Relaxed surfaces of SrTaO2N (I4/mcm)

Miller indices refer to the conventional cell with roughly a = 5.7 Å, c = 8.3 Å. A slab's termination, or an adsorbate's site, needn't be the most stable one. Unless it was free, the lattice is the bulk crystal's, which may come from another functional.

A (111) slab (12 N, 24 O, 12 Sr and 12 Ta atoms), relaxed in r2SCAN with the first 24 atoms held:
60
Lattice="7.9497 0 0 -3.9749 9.1044 0 0 0 26.1281" pbc="T T F"
Sr 1.987 0.975 11.276
Sr 5.962 0.975 11.276
N 0 5.527 11.276
N 3.975 5.527 11.276
O -1.987 7.534 11.831
O 0.377 2.817 12.17
O 3.598 2.817 12.17
Ta 0 7.369 12.17
Ta 3.975 7.369 12.17
O 1.987 7.205 12.509
N 0 0.107 13.064
N 3.975 0.107 13.064
Sr -1.987 4.659 13.064
Sr 1.987 4.659 13.064
O 5.962 2.114 13.619
Ta 0 1.949 13.958
Ta 3.975 1.949 13.958
O -0.377 6.501 13.958
O 4.352 6.501 13.958
O 1.987 1.785 14.297
N 0 3.791 14.852
N 3.975 3.791 14.852
Sr -1.987 8.344 14.852
Sr 1.987 8.344 14.852
O 4.118 1.228 6.88
Sr 5.806 2.868 7.761
N 2.1 8.88 8.208
Ta 4.004 0.329 8.433
O -2.003 8.758 8.474
Ta -0.052 0.122 8.718
O -0.415 4.625 8.653
O 4.368 4.631 8.668
N -0.098 1.796 9.435
Sr 1.941 6.384 9.455
N 4.104 1.79 9.578
Sr -1.956 6.384 9.552
O 1.978 3.827 10.109
Ta -0.015 3.826 10.316
Ta 3.942 3.792 10.314
O 0.26 8.077 10.283
O 3.752 8.14 10.302
O 5.967 3.522 10.726
O 1.982 5.796 15.403
O -0.26 1.241 15.845
O 4.198 1.178 15.826
Ta 0.015 5.492 15.812
Ta 4.008 5.526 15.814
O -1.978 5.491 16.019
N 3.846 7.528 16.55
Sr 1.956 2.935 16.576
Sr 6.008 2.935 16.674
N 0.098 7.522 16.693
Ta 4.026 0.092 17.41
O 0.415 4.693 17.476
O 3.581 4.687 17.46
O 2.003 0.56 17.654
Ta 3.945 8.989 17.695
N 5.85 0.439 17.92
Sr 2.144 6.45 18.367
O 3.832 8.09 19.248

A (111) slab (12 N, 24 O, 12 Sr and 12 Ta atoms), relaxed in r2SCAN with the first 25 atoms held:
60
Lattice="7.9497 0 0 -3.9749 9.1044 0 0 0 25.5731" pbc="T T F"
O 5.962 3.52 10.721
Sr 1.987 0.975 11.276
Sr 5.962 0.975 11.276
N 0 5.527 11.276
N 3.975 5.527 11.276
O -1.987 7.534 11.831
O 0.377 2.817 12.17
O 3.598 2.817 12.17
Ta 0 7.369 12.17
Ta 3.975 7.369 12.17
O 1.987 7.205 12.509
N 0 0.107 13.064
N 3.975 0.107 13.064
Sr -1.987 4.659 13.064
Sr 1.987 4.659 13.064
O 5.962 2.114 13.619
Ta 0 1.949 13.958
Ta 3.975 1.949 13.958
O -0.377 6.501 13.958
O 4.352 6.501 13.958
O 1.987 1.785 14.297
N 0 3.791 14.852
N 3.975 3.791 14.852
Sr -1.987 8.344 14.852
Sr 1.987 8.344 14.852
N 0.078 7.933 7.44
N 3.896 7.933 7.44
Sr 1.987 2.971 7.837
Sr -1.987 6.619 7.942
Sr 5.962 2.717 7.97
O -0.356 4.675 8.503
O 4.331 4.675 8.503
Ta 0.01 0.031 8.803
Ta 3.965 0.031 8.803
O 5.962 0.449 8.793
Sr 1.987 6.598 8.903
N 0.198 2.05 9.139
N 3.777 2.05 9.139
O -1.987 8.839 9.174
O 1.987 4.063 9.989
Ta -0.027 3.924 10.22
Ta 4.002 3.924 10.22
O 0.455 8.217 10.462
O 3.52 8.217 10.462
O 1.987 5.798 15.514
Ta -0.002 5.494 15.802
Ta 3.977 5.494 15.802
O -0.269 1.26 16.039
O 4.244 1.26 16.039
O -1.987 5.605 15.971
Sr 1.987 3.07 16.636
N 0.036 7.653 16.645
N 3.939 7.653 16.645
Sr 5.962 3.229 16.825
O 0.128 4.532 17.41
O 3.847 4.532 17.41
Ta 4.023 0.092 17.494
Ta 7.902 0.092 17.494
O 1.987 0.48 17.806
O 5.962 0.34 18.109

A (001) slab (6 N, 12 O, 6 Sr and 6 Ta atoms), relaxed in r2SCAN with the first 10 atoms held:
30
Lattice="5.6213 0 0 0 5.6213 0 0 0 25.6386" pbc="T T F"
Ta 0 0 11.795
O 3.95 1.139 11.795
O 1.139 1.672 11.795
Ta 2.811 2.811 11.795
O 4.482 3.95 11.795
O 1.672 4.482 11.795
N 0 0 13.843
Sr 2.811 0 13.843
Sr 0 2.811 13.843
N 2.811 2.811 13.843
O 1.459 1.352 7.543
O 4.27 1.459 7.543
O 1.352 4.162 7.543
O 4.162 4.27 7.543
Ta 0 0 7.768
Ta 2.811 2.811 7.768
N 0 0 9.609
N 2.811 2.811 9.609
Sr 2.811 0 9.662
Sr 0 2.811 9.662
O 1.709 1.102 15.941
O 4.519 1.709 15.941
O 1.102 3.913 15.941
O 3.913 4.519 15.941
Ta 0 0 16.118
Ta 2.811 2.811 16.118
N 0 0 17.997
Sr 2.811 0 18.009
Sr 0 2.811 18.009
N 2.811 2.811 17.997

A (100) slab (8 N, 16 O, 8 Sr and 8 Ta atoms), relaxed in r2SCAN with the first 16 atoms held:
40
Lattice="5.6213 0 0 0 8.1909 0 0 0 26.1097" pbc="T T F"
Ta 2.811 0 11.65
Sr 0 2.048 11.65
N 2.811 2.048 11.65
Ta 2.811 4.095 11.65
Sr 0 6.143 11.65
N 2.811 6.143 11.65
O 4.482 0 12.788
O 1.139 4.095 12.788
O 1.672 0 13.321
O 3.95 4.095 13.321
Ta 0 0 14.46
N 0 2.048 14.46
Sr 2.811 2.048 14.46
Ta 0 4.095 14.46
N 0 6.143 14.46
Sr 2.811 6.143 14.46
O 1.759 0 7.897
O 3.862 4.095 7.897
N 0 2.048 8.744
N 0 6.143 8.744
Sr 2.811 2.048 8.785
Sr 2.811 6.143 8.785
Ta 0.216 0 8.894
Ta 5.406 4.095 8.894
O 3.915 0 9.961
O 1.707 4.095 9.961
O 1.061 0 10.601
O 4.56 4.095 10.601
O 3.872 0 15.508
O 1.75 4.095 15.508
O 1.104 0 16.148
O 4.517 4.095 16.148
Ta 3.026 0 17.215
Ta 2.595 4.095 17.215
Sr 0 2.048 17.325
Sr 0 6.143 17.325
N 2.811 2.048 17.366
N 2.811 6.143 17.366
O 4.569 0 18.213
O 1.052 4.095 18.213

A (103) slab (10 N, 20 O, 10 Sr and 10 Ta atoms), relaxed in r2SCAN with the first 16 atoms held:
50
Lattice="5.6213 0 0 -2.8107 9.3739 0 0 0 27.5632" pbc="T T F"
Ta 2.811 6.107 11.998
O -1.139 5.082 12.495
Sr 0 0.156 12.612
N 2.811 0.156 12.612
O 1.672 4.603 12.728
Ta 0 3.579 13.226
O 3.95 2.554 13.723
Sr 0 7.001 13.84
N 2.811 7.001 13.84
O 1.139 2.075 13.956
Ta 2.811 1.05 14.454
O 4.482 0.026 14.951
N 0 4.473 15.068
Sr 2.811 4.473 15.068
O -1.139 8.92 15.184
Ta 2.811 7.896 15.682
O 2.941 5.383 7.27
Sr 2.806 0.478 7.626
N 0.103 0.517 7.757
Ta 2.7 4.092 8.51
O 0.984 3.295 8.59
O 3.909 2.619 8.72
Sr 2.859 7.478 8.655
N 0.015 7.716 8.904
Ta 0.023 1.553 9.272
O 1.757 0.785 9.977
N 2.808 5.074 10.113
Sr -0.008 5.083 10.227
O 4.488 0.259 10.271
Ta 0.019 8.531 10.59
O -1.695 7.537 11.199
Sr 2.844 2.524 11.443
N -0.021 2.73 11.41
O 1.144 7.049 11.471
Sr -0.013 2.136 16.179
O 1.176 6.93 16.23
N 2.786 1.989 16.403
O -1.706 6.484 16.494
Ta 0.013 5.461 17.182
Sr 0 8.765 17.525
O 1.707 4.4 17.648
N 2.793 8.967 17.589
O 4.413 3.919 17.804
Ta 2.818 2.829 18.041
N -0.043 6.541 18.668
O 1.237 1.946 18.907
Sr 2.906 6.602 18.978
O 3.812 1.402 19.083
Ta -0.081 0.591 19.181
O 2.949 8.642 20.387
